Relaxed surfaces of PtNaAlO4 (Imma)

Miller indices refer to the conventional cell with roughly a = 6.2 Å, b = 5.8 Å, c = 8.5 Å. A slab's termination, or an adsorbate's site, needn't be the most stable one. Unless it was free, the lattice is the bulk crystal's, which may come from another functional.

A (001) slab (6 Al, 6 Na, 24 O and 6 Pt atoms), relaxed in r2SCAN with the first 14 atoms held:
42
Lattice="5.7701 0 0 0 6.3186 0 0 0 26.5779" pbc="T T F"
O 0.169 3.159 11.678
O 2.716 3.159 11.678
Pt 1.443 1.58 11.882
Pt 1.443 4.739 11.882
O 0.169 0 12.086
O 2.716 0 12.086
Na 4.328 3.159 13.133
O 1.443 1.257 13.904
O 1.443 5.062 13.904
Al 0 0 14.016
Al 2.885 0 14.016
O 4.328 1.257 14.129
O 4.328 5.062 14.129
Na 1.443 3.159 14.9
O 3.151 0 7.403
O 5.503 0 7.402
Pt 4.327 1.555 7.722
Pt 4.327 4.764 7.722
O 3.048 3.159 7.871
O 5.606 3.159 7.871
Na 1.442 0 8.681
O 4.328 1.918 9.667
Al 0.05 3.159 9.724
Al 2.834 3.159 9.724
O 4.328 4.4 9.667
O 1.442 1.876 9.868
O 1.442 4.443 9.868
Na 4.328 0 10.633
O 3.043 0 15.978
O 5.612 0 15.977
Pt 4.328 1.569 16.134
Pt 4.328 4.749 16.134
O 3.07 3.159 16.275
O 5.586 3.159 16.275
Al 0.115 3.159 18.108
Al 2.77 3.159 18.108
O 4.328 1.894 18.192
O 4.328 4.424 18.192
Na 0.12 0 18.324
Na 2.77 0 18.33
O 1.443 1.926 18.385
O 1.443 4.393 18.385

A (110) slab (12 Al, 12 Na, 48 O and 12 Pt atoms), relaxed in r2SCAN:
84
Lattice="8.5568 0 0 0 8.5365 0 0 0 27.6025" pbc="T T F"
Na 5.105 3.91 7.661
O 2.294 4.129 8.247
O 6.424 8.344 8.245
O 0.575 2.473 8.303
O 4.805 6.592 8.356
O 4.57 1.876 8.588
Pt 2.468 2.184 8.577
Al 0.473 4.28 8.64
O 0.293 6.211 8.638
Pt 6.749 6.455 8.588
O 2.753 0.108 8.722
O 7.096 4.369 8.656
Al 4.629 8.432 8.668
Na 8.119 0.794 9.168
Na 3.607 5.249 9.553
O 4.589 0.077 10.501
O 2.871 1.917 10.488
O 0.361 4.366 10.472
O 7.121 6.113 10.491
Pt 4.882 2.095 10.599
Al 7.009 4.172 10.564
Pt 0.565 6.397 10.641
Al 2.655 8.512 10.606
O 6.907 2.248 10.712
O 5.107 4.122 10.742
O 2.562 6.622 10.771
O 0.755 8.425 10.836
Na 1.765 3.345 11.711
Na 6.097 7.641 11.654
O 6.945 4.133 12.469
O 2.631 8.44 12.534
O 5.162 2.338 12.603
Pt 7.184 2.114 12.736
Al 5.059 4.272 12.695
O 0.88 6.607 12.669
O 4.947 6.215 12.846
Pt 2.908 6.416 12.753
Al 0.745 8.527 12.756
O 0.643 1.912 12.858
O 3.17 4.398 12.923
O 7.411 0.103 13
Na 4.112 0.841 13.79
Na 8.327 5.11 13.812
O 5.029 4.372 14.602
O 0.713 0.13 14.68
O 3.24 6.181 14.745
O 7.493 1.946 14.756
Pt 0.974 2.148 14.85
Al 3.138 4.258 14.846
Al 7.38 0.004 14.908
O 3.003 2.339 14.934
Pt 5.256 6.382 14.866
O 7.277 6.606 14.999
O 1.251 4.172 15.068
O 5.494 8.402 15.133
Na 6.343 3.372 15.949
Na 2.117 7.613 15.891
O 1.32 2.353 16.831
O 3.128 4.157 16.766
O 5.533 6.516 16.891
O 7.333 8.39 16.861
Pt 3.318 2.128 16.962
Al 1.228 4.244 16.996
Pt 7.557 6.363 17.003
Al 5.431 8.44 17.039
O 3.521 0.098 17.131
O 5.318 1.845 17.112
O 7.851 4.345 17.102
O 1.012 6.185 17.115
Na 0.275 0.981 18.05
Na 4.32 5.062 18.434
O 5.344 0.101 18.947
Al 7.811 4.163 18.935
O 1.13 4.376 18.88
Al 3.409 0.011 18.963
O 3.59 1.943 18.964
Pt 5.691 2.187 19.015
O 7.869 6.145 19.015
Pt 1.415 6.452 19.025
O 7.635 2.324 19.247
O 3.308 6.741 19.299
O 6.015 4.075 19.358
O 1.588 8.397 19.355
Na 7.334 8.178 19.941

A (121) slab (10 Al, 10 Na, 40 O and 10 Pt atoms), relaxed in r2SCAN with the first 27 atoms held:
70
Lattice="6.0434 0 0 -2.7259 10.2648 0 0 0 27.2967" pbc="T T F"
O 1.878 3.708 11.363
O 3.223 8.634 11.355
O 0.674 8.696 11.429
Pt 1.933 7.15 11.895
O 4.714 0.327 12.427
O 3.192 5.604 12.361
O 0.643 5.666 12.435
O 1.845 0.49 12.729
Na 5.005 2.404 12.89
Al 1.926 4.401 13.149
Pt -2.459 9.533 13.149
Al 0.563 9.533 13.149
Na -1.153 6.398 13.409
O 2.007 8.311 13.57
O 3.208 3.136 13.864
O 0.66 3.198 13.938
O -0.862 8.475 13.872
Pt 1.919 1.652 14.404
O 3.178 0.106 14.87
O 0.629 0.168 14.944
O 1.974 5.094 14.936
O -0.896 5.257 15.238
Na 2.265 7.17 15.398
Al 0.549 4.035 15.658
Pt 3.57 4.035 15.658
Al -0.814 9.168 15.658
Na 4.876 0.9 15.918
O 4.024 5.799 6.985
Na 1.821 3.434 7.371
O 1.418 1.229 7.569
O 4.598 1.31 7.744
Na 2.882 7.493 7.699
Pt 2.925 0.141 8.214
Al 0.046 0.233 8.297
Al 4.555 5.014 8.329
O -1.37 9.212 8.361
O -0.081 3.886 8.814
O 1.914 9.278 8.79
O 3.334 3.846 9
Pt 4.68 2.4 9.445
O -0.111 0.884 9.985
O 3.428 0.904 9.958
O -1.33 5.843 9.952
Na -0.957 7.996 10.146
O 1.87 6.017 10.188
Pt 0.298 4.79 10.641
Al 1.961 9.852 10.641
Al 3.276 4.772 10.691
Na 1.632 1.663 10.898
O 4.756 3.591 11.105
O 1.998 2.797 16.099
O 5.199 2.973 16.278
O 0.44 7.868 16.347
O -2.07 7.929 16.447
Pt -0.828 6.394 16.925
O 0.444 4.875 17.408
O -0.714 9.793 17.437
O 3.936 4.914 17.5
O 2.437 9.909 17.705
Al -0.808 3.594 18.007
Na 2.291 1.644 18.092
Pt 0.903 8.659 18.109
Al -2.151 8.706 18.206
O -0.705 7.482 18.618
O 4.191 2.365 18.763
Na 2.102 5.465 18.841
O 2.415 7.689 18.826
O 0.495 2.761 19.002
Pt 5.693 1.068 19.053
O -2.221 9.85 19.732

A (103) slab (8 Al, 8 Na, 32 O and 8 Pt atoms), relaxed in r2SCAN with the first 22 atoms held:
56
Lattice="5.7701 0 0 2.8851 10.3947 0 0 0 25.1982" pbc="T T F"
Pt 1.443 0.564 10.839
Al 2.885 5.761 10.839
Al 5.77 5.761 10.839
Na 4.328 2.518 11.331
O 1.443 4.569 11.252
O 4.328 4.662 11.458
O 3.054 9.602 11.673
O 5.601 9.602 11.673
Pt 4.328 8.078 12.136
O 3.054 6.554 12.599
O 5.601 6.554 12.599
O 1.443 1.1 12.815
Na 1.443 3.243 12.942
O 4.328 1.192 13.02
Al 0 0 13.434
Al 2.885 0 13.434
Pt 4.328 5.197 13.434
O 4.328 9.203 13.847
Na 7.213 7.151 13.925
O 7.213 9.295 14.052
O 3.054 3.841 14.268
O 5.601 3.841 14.268
O 6.073 7.055 6.941
Na 4.249 4.403 7.48
O 1.443 2.318 7.831
O 4.331 2.31 7.762
Pt 7.006 6.341 8.268
Al 2.985 1.264 8.352
Al 5.66 1.25 8.359
Na 4.617 8.308 8.441
O 4.307 0.018 8.517
O 1.427 0.056 8.838
O 5.896 4.909 9.09
O 2.677 5.012 9.062
Pt 1.445 3.446 9.539
O 2.692 1.96 10.076
O 5.964 1.951 10.081
O 7.208 6.852 10.215
Na 7.251 9.095 10.22
O 4.334 6.985 10.379
Pt 4.329 2.317 14.76
O 3.074 0.758 15.232
O 5.666 0.812 15.186
O 4.346 5.733 15.389
O 7.101 5.895 15.738
Na 4.437 7.941 15.722
Al 5.788 4.521 15.969
Pt 7.32 9.795 16.005
Al 2.848 4.606 16.125
O 4.325 3.438 16.485
O 1.416 3.626 16.592
Na 1.447 1.464 16.782
O 6.146 8.543 16.939
Pt 7.714 7.356 16.95
O 2.772 9.126 17.339
O 2.969 5.942 17.526
